Relaxed structures from a DFT study of an ordered monolayer of the phosphonic acid C10H6F17O3P (R-PO(OH)2 → RPO3H* + H*, R = 1H,1H,2H,2H-perfluorodecyl, H* on a surface anion) on bare monoclinic WO3(001)

They can include metastable forms, forms that only their symmetry keeps from distorting, and reference structures, such as a clean host or a free molecule. Many lattices were held, and may come from another functional. Learned potentials proposed many of the starting structures, and made any amorphous part.

A slab (20 C, 34 F, 12 H, 54 O, 2 P and 16 W atoms), relaxed in rev-vdW-DF2 with the first 32 atoms held:
138
Lattice="5.1873 5.2081 0 -5.2289 5.2081 0 0 0 54" pbc="T T F"
O -1.098 1.441 1.007
O -0.805 6.32 1
O -2.29 4.812 2.746
O 2.88 4.854 2.699
W -1.08 6.256 2.661
W 4.048 6.331 2.662
O -4.856 5.127 2.781
O -2.564 7.489 2.782
O 0.109 2.528 3.24
O 0.368 5.108 3.168
O 2.628 7.508 3.171
O 0.051 7.768 3.194
W 1.564 3.659 3.407
W -3.744 3.763 3.408
O 4.067 5.947 4.964
O -1.424 6.228 4.975
O 1.916 3.687 5.095
O -3.694 4.072 5.104
W -1.072 1.102 6.664
O 0.459 2.131 6.727
O -2.209 2.538 6.728
O 0.05 4.708 6.725
W -1.014 6.202 6.665
O 0.395 7.387 6.666
O 2.626 5.152 7.223
O -2.19 7.699 7.233
O -0.018 9.959 7.222
W 1.601 3.622 7.293
W -3.709 3.694 7.293
O -2.533 5.107 7.284
O -0.984 1.367 8.868
O -0.675 6.237 8.857
O 1.207 3.577 9.014
O 1.503 8.466 9.003
O -2.026 4.602 10.645
O 3.142 4.636 10.562
W -1.02 6.181 10.598
W 4.216 6.16 10.595
O -4.625 5.138 10.679
O -2.563 7.242 10.659
O 0.57 5.161 11.09
O 2.655 7.216 11.074
O 0.013 7.756 11.112
O 0.073 2.504 11.189
W 1.586 3.59 11.153
W 1.594 8.756 11.153
O 4.182 5.848 12.778
O -1.248 6.098 12.794
O 1.974 3.588 12.88
O -3.492 3.837 12.894
W -0.925 6.135 14.54
W 4.304 6.061 14.537
O 0.652 7.137 14.539
O 0.68 1.905 14.569
O 0.099 4.502 14.63
O -1.946 2.456 14.68
O -1.961 7.679 14.938
O 0.074 9.698 14.888
W -3.488 3.497 15.048
W 1.662 3.503 15.038
O -2.487 5.069 15.041
O 2.699 5.078 15.002
O -0.731 1.071 16.7
O -0.631 6.116 16.683
O 1.459 3.416 16.811
O 1.645 8.491 16.821
H 2.738 3.912 17.637
H 2.119 7.291 17.632
H 0.219 3.797 17.656
H -3.097 4.617 17.655
P -1.131 5.524 17.986
P 3.794 5.828 17.987
O 3.553 4.278 18.124
O -2.693 5.413 18.137
O -0.604 4.054 18.207
O 2.377 6.475 18.197
H -0.823 7.612 19.032
H 0.144 1.962 19.171
H 0.499 6.471 19.343
C -0.598 6.576 19.327
C -0.352 1.007 19.396
H -4.802 5.44 19.457
H 3.194 7.015 20.595
C -1.199 6.243 20.696
C 4.035 6.312 20.701
H -2.259 6.537 20.75
H -1.135 5.168 20.928
H 3.623 5.335 20.996
F -0.263 8.316 21.419
F 0.268 2.843 21.484
C -0.271 1.611 21.825
C -0.427 6.985 21.773
F 0.844 6.451 21.896
F -4.435 5.964 22.033
F -2.034 2.709 22.949
F -2.246 7.727 23.073
C -1.053 1.773 23.166
C -1.12 6.949 23.167
F -1.505 5.658 23.406
F 3.539 5.777 23.434
F 0.403 8.584 24.008
F 0.476 3.344 24.087
C -0.216 2.213 24.413
C -0.254 7.445 24.377
F 0.667 1.213 24.705
F 0.666 6.477 24.663
F 3.403 3.674 25.437
F -1.82 3.634 25.453
C -1.072 2.518 25.696
C -1.098 7.752 25.668
F -1.951 6.706 25.881
F 3.28 6.672 25.926
F 0.747 3.69 26.712
F 0.742 8.877 26.682
C -0.213 2.758 26.991
C -0.236 7.965 26.965
F 0.391 1.582 27.327
F 0.343 6.775 27.297
F -1.58 4.482 27.931
F 3.647 4.498 27.906
C -1.044 3.262 28.226
C -1.056 8.482 28.203
F -2.077 7.603 28.436
F -2.058 2.373 28.453
F 0.776 4.332 29.34
F 0.785 9.53 29.303
C -0.217 3.416 29.548
C -0.223 8.633 29.521
F 0.343 2.219 29.883
F 0.318 7.429 29.864
F 3.632 5.137 30.524
F -1.601 5.109 30.568
C -1.042 3.899 30.788
C -1.036 9.14 30.76
F -2.016 3.015 31.096
F -2.007 8.262 31.094
F -0.198 3.997 31.84
F -0.181 9.257 31.802

A slab (20 C, 34 F, 12 H, 54 O, 2 P and 16 W atoms), relaxed in rev-vdW-DF2 with the first 32 atoms held:
138
Lattice="5.1873 5.2081 0 -5.2289 5.2081 0 0 0 54" pbc="T T F"
O -1.098 1.441 1.007
O -0.805 6.32 1
O -2.29 4.812 2.746
O 2.88 4.854 2.699
W -1.08 6.256 2.661
W 4.048 6.331 2.662
O -4.856 5.127 2.781
O -2.564 7.489 2.782
O 0.109 2.528 3.24
O 0.368 5.108 3.168
O 2.628 7.508 3.171
O 0.051 7.768 3.194
W 1.564 3.659 3.407
W -3.744 3.763 3.408
O 4.067 5.947 4.964
O -1.424 6.228 4.975
O 1.916 3.687 5.095
O -3.694 4.072 5.104
W -1.072 1.102 6.664
O 0.459 2.131 6.727
O -2.209 2.538 6.728
O 0.05 4.708 6.725
W -1.014 6.202 6.665
O 0.395 7.387 6.666
O 2.626 5.152 7.223
O -2.19 7.699 7.233
O -0.018 9.959 7.222
W 1.601 3.622 7.293
W -3.709 3.694 7.293
O -2.533 5.107 7.284
O -0.984 1.367 8.868
O -0.675 6.237 8.857
O 1.214 3.568 9.015
O 1.497 8.474 9.005
O -2.027 4.603 10.649
O 3.145 4.636 10.562
W -0.985 6.158 10.603
W 4.178 6.184 10.599
O -4.636 5.151 10.694
O -2.552 7.231 10.677
O 0.584 5.15 11.076
O 2.646 7.23 11.066
O 0.013 7.755 11.113
O 0.075 2.505 11.196
W 1.609 3.553 11.155
W 1.568 8.795 11.152
O 4.168 5.868 12.785
O -1.221 6.08 12.797
O 1.99 3.58 12.883
O -3.51 3.849 12.898
W -0.928 0.928 14.537
W -0.876 6.06 14.539
O 0.684 1.909 14.575
O 0.127 4.485 14.617
O 0.656 7.144 14.551
O -1.963 2.482 14.659
O 0.057 9.728 14.914
W 1.739 3.457 15.048
O -2.48 5.071 15.039
O 2.702 5.08 15.008
O -1.934 7.66 14.954
W 1.63 8.749 15.055
O -0.74 1.108 16.703
O -0.61 6.104 16.685
O 1.487 3.406 16.816
O 1.637 8.507 16.826
H 2.755 3.938 17.647
H 2.129 7.319 17.647
H 0.245 3.793 17.658
H -3.075 4.609 17.66
P -1.107 5.518 17.992
P 3.805 5.861 17.998
O 3.565 4.31 18.134
O -2.668 5.402 18.146
O -0.572 4.052 18.218
O 2.396 6.517 18.228
H -0.842 7.606 19.061
H 0.143 1.999 19.196
H 0.518 6.499 19.329
C -0.582 6.571 19.335
C -0.325 1.026 19.4
H -4.755 5.476 19.423
C -1.15 6.191 20.706
C 4.084 6.271 20.721
H 3.233 6.966 20.657
H -2.209 6.475 20.792
H -1.074 5.108 20.9
H 3.689 5.278 20.986
F -0.217 8.243 21.486
F 0.298 2.794 21.55
C -0.208 1.538 21.849
C -0.36 6.899 21.792
F 0.918 6.372 21.867
F -4.349 5.905 21.997
F -1.97 2.536 23.063
C -0.96 1.619 23.214
C -1.023 6.796 23.197
F -2.163 7.556 23.156
F -1.379 5.488 23.394
F 3.672 5.596 23.44
F 0.491 8.421 24.076
F 0.575 3.169 24.169
C -0.144 7.259 24.411
C -0.107 2.023 24.464
F 0.785 1.019 24.713
F 0.793 6.296 24.65
F -1.711 8.644 25.542
F -1.683 3.419 25.572
C -0.977 7.508 25.722
C -0.953 2.282 25.763
F -1.823 6.45 25.898
F 3.384 6.439 25.949
F 0.895 3.367 26.823
F 0.866 8.594 26.774
C -0.109 7.67 27.022
C -0.088 2.449 27.066
F 0.474 6.468 27.301
F 0.488 1.246 27.354
F 3.776 4.16 28.04
F -1.414 4.167 28.071
C -0.908 2.924 28.319
C -0.928 8.132 28.282
F -1.943 2.05 28.51
F -1.948 7.243 28.478
F 0.902 9.143 29.435
F 0.937 3.9 29.477
C -0.082 3.006 29.647
C -0.096 8.226 29.607
F 0.443 1.782 29.939
F 0.456 7.012 29.892
F -1.432 4.692 30.723
F 3.741 4.665 30.693
C -0.897 3.466 30.903
C -0.917 8.662 30.868
F -1.888 2.591 31.184
F -1.881 7.758 31.153
F -0.067 8.732 31.917
F -0.05 3.514 31.957

A slab (20 C, 34 F, 12 H, 54 O, 2 P and 16 W atoms), relaxed in rev-vdW-DF2 with the first 32 atoms held:
138
Lattice="5.1873 5.2081 0 -5.2289 5.2081 0 0 0 54" pbc="T T F"
O -1.098 1.441 1.007
O -0.805 6.32 1
O -2.29 4.812 2.746
O 2.88 4.854 2.699
W -1.08 6.256 2.661
W 4.048 6.331 2.662
O -4.856 5.127 2.781
O -2.564 7.489 2.782
O 0.109 2.528 3.24
O 0.368 5.108 3.168
O 2.628 7.508 3.171
O 0.051 7.768 3.194
W 1.564 3.659 3.407
W -3.744 3.763 3.408
O 4.067 5.947 4.964
O -1.424 6.228 4.975
O 1.916 3.687 5.095
O -3.694 4.072 5.104
W -1.072 1.102 6.664
O 0.459 2.131 6.727
O -2.209 2.538 6.728
O 0.05 4.708 6.725
W -1.014 6.202 6.665
O 0.395 7.387 6.666
O 2.626 5.152 7.223
O -2.19 7.699 7.233
O -0.018 9.959 7.222
W 1.601 3.622 7.293
W -3.709 3.694 7.293
O -2.533 5.107 7.284
O -0.984 1.367 8.868
O -0.675 6.237 8.857
O 1.213 3.575 9.015
O 1.508 8.461 9.002
O -2.024 4.603 10.639
O 3.147 4.64 10.572
W -1.018 6.181 10.598
W 4.227 6.161 10.594
O -4.619 5.139 10.661
O -2.558 7.247 10.671
O 0.575 5.165 11.075
O 2.666 7.219 11.098
O 0.019 7.758 11.111
O 0.077 2.506 11.187
W 1.589 3.596 11.155
W 1.6 8.755 11.155
O 4.232 5.833 12.789
O -1.225 6.083 12.78
O 1.951 3.608 12.887
O -3.504 3.869 12.893
W -0.857 0.86 14.545
W -0.918 6.178 14.527
O 0.668 7.162 14.521
O 0.699 1.924 14.603
O -1.919 2.475 14.637
O 0.111 4.534 14.689
O -1.95 7.707 14.879
O -2.46 5.084 15.04
O 2.711 5.101 14.997
O 0.101 9.718 14.956
W -3.445 3.502 15.05
W 1.661 3.54 15.054
O -0.809 1.145 16.7
O -0.648 6.209 16.669
O 1.569 3.389 16.834
O 1.707 8.482 16.822
H 0.418 9.167 17.544
H -3.057 7.259 17.563
H -2.24 3.848 17.704
H 2.17 4.552 17.733
P 4.111 5.604 17.988
P -1.343 5.847 17.965
O -2.819 6.406 18.056
O -0.424 9.399 18.057
O -1.51 4.31 18.241
O 2.601 5.288 18.292
H 0.709 6.457 18.911
H 0.321 1.97 19.045
C -0.324 6.489 19.292
C -0.563 1.409 19.378
H -0.604 7.552 19.37
H -1.368 2.137 19.562
H -4.745 5.01 20.426
C -0.254 0.592 20.636
H -0.002 4.775 20.608
C -0.416 5.794 20.651
H 4.027 5.319 21.037
H -1.452 5.724 21.018
F 1.644 6.888 21.178
F 1.495 2.087 21.26
C 0.323 1.493 21.711
C 0.376 6.604 21.665
F -0.242 7.822 21.881
F -0.552 2.519 22
F -3.628 4.981 22.695
F 1.386 4.804 22.799
C 0.654 0.714 23.023
C 0.555 5.872 23.031
F 4.7 5.275 23.412
F -0.67 5.394 23.41
F 2.295 7.322 23.766
F -2.878 7.374 23.835
C 1.189 1.563 24.227
C 1.141 6.735 24.202
F 0.263 2.523 24.517
F 0.232 7.708 24.502
F -2.881 4.944 25.248
F 2.406 4.987 25.22
C -3.767 5.942 25.538
C 1.455 5.922 25.512
F 0.31 5.288 25.902
F -4.947 5.386 25.938
F -2.05 2.197 26.32
F -2.001 7.341 26.338
C -3.187 6.791 26.73
C 1.979 6.797 26.711
F 1.158 2.584 27.014
F 1.049 7.754 26.998
F 3.16 4.991 27.747
F -2.013 4.992 27.77
C -2.933 5.964 28.044
C 2.26 5.98 28.026
F -4.103 5.374 28.428
F 1.09 5.412 28.442
F -1.159 2.167 28.838
F -1.226 7.408 28.904
C 2.834 6.831 29.21
C -2.402 6.81 29.252
F 1.959 7.837 29.508
F 1.911 2.565 29.564
F 3.946 5.014 30.34
F -1.214 5.026 30.36
C 3.08 6.032 30.535
C -2.137 5.99 30.561
F -3.275 5.423 31.015
F 1.922 5.539 31.025
F -1.578 1.673 31.446
F -1.671 6.843 31.502

A slab (10 C, 17 F, 6 H, 51 O, 1 P and 16 W atoms), relaxed in rev-vdW-DF2 with the first 32 atoms held:
101
Lattice="5.1873 5.2081 0 -5.2289 5.2081 0 0 0 54" pbc="T T F"
O -1.098 1.441 1.007
O -0.805 6.32 1
O -2.29 4.812 2.746
O 2.88 4.854 2.699
W -1.08 6.256 2.661
W 4.048 6.331 2.661
O -4.856 5.127 2.781
O -2.564 7.489 2.782
O 0.109 2.528 3.24
O 0.368 5.108 3.168
O 2.628 7.508 3.171
O 0.051 7.768 3.194
W 1.564 3.659 3.407
W -3.744 3.763 3.408
O 4.067 5.947 4.964
O -1.424 6.228 4.975
O 1.916 3.687 5.095
O -3.694 4.072 5.104
W -1.072 1.102 6.664
O 0.459 2.131 6.727
O -2.209 2.538 6.728
O 0.05 4.708 6.725
W -1.014 6.202 6.665
O 0.395 7.387 6.666
O 2.626 5.152 7.223
O -2.19 7.699 7.233
O -0.018 9.959 7.222
W 1.601 3.622 7.293
W -3.709 3.694 7.293
O -2.533 5.107 7.284
O -0.984 1.367 8.868
O -0.675 6.237 8.857
O 1.206 3.57 9.014
O 1.51 8.461 9.003
O 3.125 4.643 10.55
W 4.215 6.148 10.579
W -1.007 6.177 10.602
O -2.03 4.606 10.653
O -4.632 5.124 10.657
O -2.549 7.247 10.664
O 0.562 5.142 11.108
O 2.678 7.226 11.115
O 0.029 7.741 11.126
O 0.086 2.474 11.219
W 1.59 3.57 11.181
W 1.602 8.76 11.178
O 4.193 5.74 12.742
O -1.276 6.093 12.803
O 2.001 3.579 12.9
O -3.524 3.879 12.914
W -0.895 6.087 14.539
W 4.281 6.067 14.457
O 0.6 7.214 14.498
O 0.613 1.916 14.649
O 0.166 4.533 14.599
O -1.966 2.395 14.712
O -2.001 7.624 15.011
W -3.519 3.506 15.137
W 1.709 3.5 15.148
O -2.434 5.017 15.095
O 2.765 5.079 15.139
O 0.077 9.791 15.079
O -0.539 6.062 16.644
O 1.62 8.378 16.85
O 1.414 3.359 16.865
H -3.042 7.383 17.779
H 0.429 8.12 17.895
P -1.011 6.488 18.021
H -1.263 3.528 18.068
O -2.562 6.605 18.202
O -0.394 7.875 18.431
F 3.437 6.318 18.845
H 0.556 5.052 19.004
C -1.328 3.948 19.083
C -0.512 5.243 19.206
H -2.39 4.13 19.309
F 0.499 2.565 19.735
C -0.795 2.92 20.059
C 3.574 6.805 20.123
H -0.6 5.677 20.213
F 2.64 4.057 20.34
F 0.019 10.333 20.27
F 2.321 7.102 20.59
C 4.239 5.677 21.004
F -0.762 3.455 21.332
F -2.595 6.773 21.38
C 3.25 4.551 21.458
F -0.27 8.07 21.536
F -0.414 1.024 22.132
F 2.306 5.112 22.272
C -1.315 8.575 22.254
C -2.294 7.386 22.567
F -3.069 4.495 22.666
F -0.552 5.812 22.992
F 1.788 2.663 23.12
F -0.84 9.079 23.43
C -1.708 6.3 23.532
C -2.657 5.084 23.81
F -1.976 4.173 24.541
F -3.739 5.484 24.511
F -1.428 6.862 24.741

A slab (10 C, 17 F, 6 H, 51 O, 1 P and 16 W atoms), relaxed in rev-vdW-DF2 with the first 32 atoms held:
101
Lattice="5.1873 5.2081 0 -5.2289 5.2081 0 0 0 54" pbc="T T F"
O -1.098 1.441 1.007
O -0.805 6.32 1
O -2.29 4.812 2.746
O 2.88 4.854 2.699
W -1.08 6.256 2.661
W 4.048 6.331 2.661
O -4.856 5.127 2.781
O -2.564 7.489 2.782
O 0.109 2.528 3.24
O 0.368 5.108 3.168
O 2.628 7.508 3.171
O 0.051 7.768 3.194
W 1.564 3.659 3.407
W -3.744 3.763 3.408
O 4.067 5.947 4.964
O -1.424 6.228 4.975
O 1.916 3.687 5.095
O -3.694 4.072 5.104
W -1.072 1.102 6.664
O 0.459 2.131 6.727
O -2.209 2.538 6.728
O 0.05 4.708 6.725
W -1.014 6.202 6.665
O 0.395 7.387 6.666
O 2.626 5.152 7.223
O -2.19 7.699 7.233
O -0.018 9.959 7.222
W 1.601 3.622 7.293
W -3.709 3.694 7.293
O -2.533 5.107 7.284
O -0.984 1.367 8.868
O -0.675 6.237 8.857
O 1.207 3.57 9.014
O 1.511 8.461 9.003
O 3.128 4.641 10.549
W 4.217 6.146 10.579
W -1.005 6.176 10.602
O -2.027 4.605 10.655
O -4.629 5.123 10.656
O -2.547 7.246 10.664
O 0.565 5.141 11.106
O 2.681 7.225 11.116
O 0.031 7.741 11.125
O 0.088 2.473 11.218
W 1.592 3.569 11.181
W 1.605 8.759 11.178
O 4.198 5.736 12.742
O -1.268 6.091 12.804
O 2.004 3.577 12.899
O -3.521 3.877 12.915
W -0.888 6.084 14.54
W 4.287 6.064 14.456
O 0.606 7.212 14.503
O 0.619 1.913 14.647
O 0.173 4.53 14.599
O -1.961 2.392 14.712
O -1.995 7.621 15.012
W -3.513 3.505 15.14
W 1.715 3.496 15.149
O -2.427 5.014 15.095
O 2.771 5.076 15.14
O 0.084 9.79 15.082
O -0.535 6.055 16.647
O 1.421 3.354 16.865
O 1.63 8.377 16.853
H -3.036 7.377 17.784
H 0.435 8.118 17.894
P -1.004 6.485 18.024
H -1.284 3.532 18.092
O -2.555 6.6 18.208
O -0.39 7.875 18.428
F 3.41 6.328 18.882
H 0.566 5.048 19.001
C -1.322 3.952 19.109
C -0.499 5.244 19.212
H -2.378 4.139 19.359
F 0.509 2.55 19.71
C -0.772 2.919 20.071
C -1.603 1.605 20.157
H -0.574 5.685 20.217
F 0.023 10.331 20.269
F 2.639 4.062 20.368
F 2.347 7.124 20.657
C 4.255 5.675 21.02
F -0.697 3.454 21.342
F -2.577 6.765 21.393
C 3.266 4.55 21.48
F -0.258 8.062 21.53
F -0.381 1.012 22.145
F 2.336 5.111 22.308
C -1.294 8.568 22.262
C -2.273 7.379 22.579
F -3.038 4.482 22.684
F -0.528 5.81 23.007
F 1.81 2.657 23.134
F -0.804 9.063 23.435
C -1.685 6.296 23.546
C -2.631 5.078 23.827
F -3.717 5.477 24.524
F -1.949 4.174 24.564
F -1.408 6.862 24.754

A slab (10 C, 17 F, 6 H, 51 O, 1 P and 16 W atoms), relaxed in rev-vdW-DF2 with the first 32 atoms held:
101
Lattice="5.1873 5.2081 0 -5.2289 5.2081 0 0 0 54" pbc="T T F"
O -1.098 1.441 1.007
O -0.805 6.32 1
O -2.29 4.812 2.746
O 2.88 4.854 2.699
W -1.08 6.256 2.661
W 4.048 6.331 2.661
O -4.856 5.127 2.781
O -2.564 7.489 2.782
O 0.109 2.528 3.24
O 0.368 5.108 3.168
O 2.628 7.508 3.171
O 0.051 7.768 3.194
W 1.564 3.659 3.407
W -3.744 3.763 3.408
O 4.067 5.947 4.964
O -1.424 6.228 4.975
O 1.916 3.687 5.095
O -3.694 4.072 5.104
W -1.072 1.102 6.664
O 0.459 2.131 6.727
O -2.209 2.538 6.728
O 0.05 4.708 6.725
W -1.014 6.202 6.665
O 0.395 7.387 6.666
O 2.626 5.152 7.223
O -2.19 7.699 7.233
O -0.018 9.959 7.222
W 1.601 3.622 7.293
W -3.709 3.694 7.293
O -2.533 5.107 7.284
O -0.984 1.367 8.868
O -0.675 6.237 8.857
O 1.208 3.57 9.014
O 1.511 8.458 9.002
O -2.028 4.605 10.645
O 3.126 4.642 10.556
O -4.629 5.121 10.648
W 4.22 6.144 10.578
W -1.002 6.171 10.602
O -2.545 7.248 10.668
O 0.563 5.139 11.106
O 2.683 7.224 11.122
O 0.034 7.739 11.13
O 0.087 2.471 11.216
W 1.593 3.565 11.183
W 1.606 8.755 11.176
O 4.208 5.731 12.748
O -1.277 6.094 12.8
O 1.988 3.573 12.906
O -3.515 3.891 12.908
W 4.209 6.114 14.454
W -0.966 6.184 14.546
O 0.079 2.44 14.608
O 0.562 5.066 14.617
O 0.081 7.735 14.555
O 2.688 7.203 14.688
O -2.028 4.614 15.041
O -2.531 7.226 14.998
W -3.564 3.574 15.134
W 1.619 3.554 15.148
O -4.701 5.124 15.08
O 3.157 4.684 15.19
O -0.669 6.221 16.655
O 1.301 3.483 16.866
O 1.52 8.498 16.855
H 2.073 2.307 17.809
H 0.326 8.264 17.899
H -1.164 3.648 18.024
P -1.118 6.64 18.04
O -2.667 6.75 18.245
O -0.498 8.028 18.439
F 3.667 6.413 18.738
C -1.35 4.066 19.024
H -2.436 4.204 19.144
H 0.482 5.256 19.051
C -0.601 5.393 19.213
F 0.473 2.826 19.924
C -1.584 1.69 20.021
C -0.879 3.074 20.064
H -0.747 5.797 20.225
F 2.742 4.152 20.257
F -5.089 5.289 20.336
F 2.28 7.086 20.327
C 4.252 5.823 20.984
F -1.069 3.601 21.326
C 3.27 4.677 21.4
F -2.598 6.921 21.422
F -0.246 8.208 21.579
F -0.497 1.221 22.125
F 2.267 5.227 22.148
C -1.309 8.736 22.256
C -2.286 7.553 22.596
F -3.16 4.712 22.82
F -0.585 5.928 23.006
F 1.8 2.841 23.15
F -0.862 9.289 23.421
C -1.698 6.48 23.575
C -2.683 5.314 23.931
F -2.01 4.398 24.663
F -3.722 5.774 24.66
F -1.345 7.07 24.752
